Relaxed structures: P-3m1 MgO2H2(0001) on Pn-3m Cu2O(111)

4 cells of MgO2H2(0001) on 1 of Cu2O(111), with [2-1-10] along [10-1]; the film is strained by −3.9% and −3.9% in the plane and +1.5% along its normal. The learned potential PET-MAD placed the film on the substrate, for up to three pairs of terminations. DFT then relaxed up to 6 Å on each side of the interface, with the rest of the substrate held and the rest of the film rigid, and the same atoms of each slab alone.

The strained slab of P-3m1 MgO2H2(0001) alone (32 H, 16 Mg and 32 O atoms), relaxed in r2SCAN+rVV10:
80
Lattice="5.996 0 0 -2.998 5.1927 0 0 0 32" pbc="T T F"
H -1.078 2.355 6.967
H 1.915 2.361 6.966
H -2.584 4.951 6.966
H 0.411 4.957 6.967
O -1.087 2.365 7.92
O 1.91 2.366 7.92
O -2.588 4.961 7.92
O 0.409 4.962 7.92
Mg 1.909 0.634 8.981
Mg 4.907 0.634 8.982
Mg 0.411 3.231 8.982
Mg 3.409 3.23 8.982
O 0.41 1.499 10.053
O 3.408 1.499 10.053
O -1.088 4.096 10.053
O 1.91 4.096 10.054
H 0.442 1.486 11.012
H 3.425 1.511 11.012
H -1.102 4.081 11.012
H 1.882 4.109 11.012
H -1.057 2.351 11.649
H 1.927 2.377 11.649
H -2.6 4.948 11.649
H 0.383 4.972 11.649
O -1.088 2.364 12.608
O 1.91 2.364 12.608
O -2.587 4.96 12.608
O 0.411 4.96 12.608
Mg 1.91 0.633 13.676
Mg 4.908 0.633 13.676
Mg 0.411 3.229 13.676
Mg 3.409 3.229 13.676
O 0.411 1.498 14.744
O 3.409 1.498 14.744
O -1.088 4.095 14.744
O 1.91 4.095 14.744
H 0.413 1.499 15.707
H 3.411 1.499 15.707
H -1.086 4.095 15.707
H 1.912 4.095 15.707
H -1.086 2.364 16.288
H 1.912 2.364 16.288
H -2.585 4.961 16.288
H 0.413 4.961 16.288
O -1.088 2.364 17.251
O 1.91 2.364 17.251
O -2.587 4.96 17.251
O 0.411 4.96 17.251
Mg 1.91 0.633 18.319
Mg 4.908 0.633 18.319
Mg 0.411 3.229 18.319
Mg 3.409 3.229 18.319
O 0.411 1.498 19.387
O 3.409 1.498 19.387
O -1.088 4.095 19.387
O 1.91 4.095 19.387
H 0.413 1.499 20.35
H 3.411 1.499 20.35
H -1.086 4.095 20.35
H 1.912 4.095 20.35
H -1.086 2.368 20.983
H 1.912 2.368 20.983
H -2.585 4.964 20.983
H 0.413 4.964 20.983
O -1.083 2.363 21.939
O 1.915 2.363 21.939
O -2.582 4.959 21.939
O 0.416 4.959 21.939
Mg 1.913 0.632 23.015
Mg 4.911 0.632 23.015
Mg 0.414 3.229 23.015
Mg 3.412 3.229 23.015
O 0.414 1.497 24.07
O 3.412 1.497 24.07
O -1.085 4.094 24.07
O 1.913 4.094 24.07
H 0.426 1.495 25.023
H 3.424 1.495 25.023
H -1.073 4.091 25.023
H 1.925 4.091 25.023
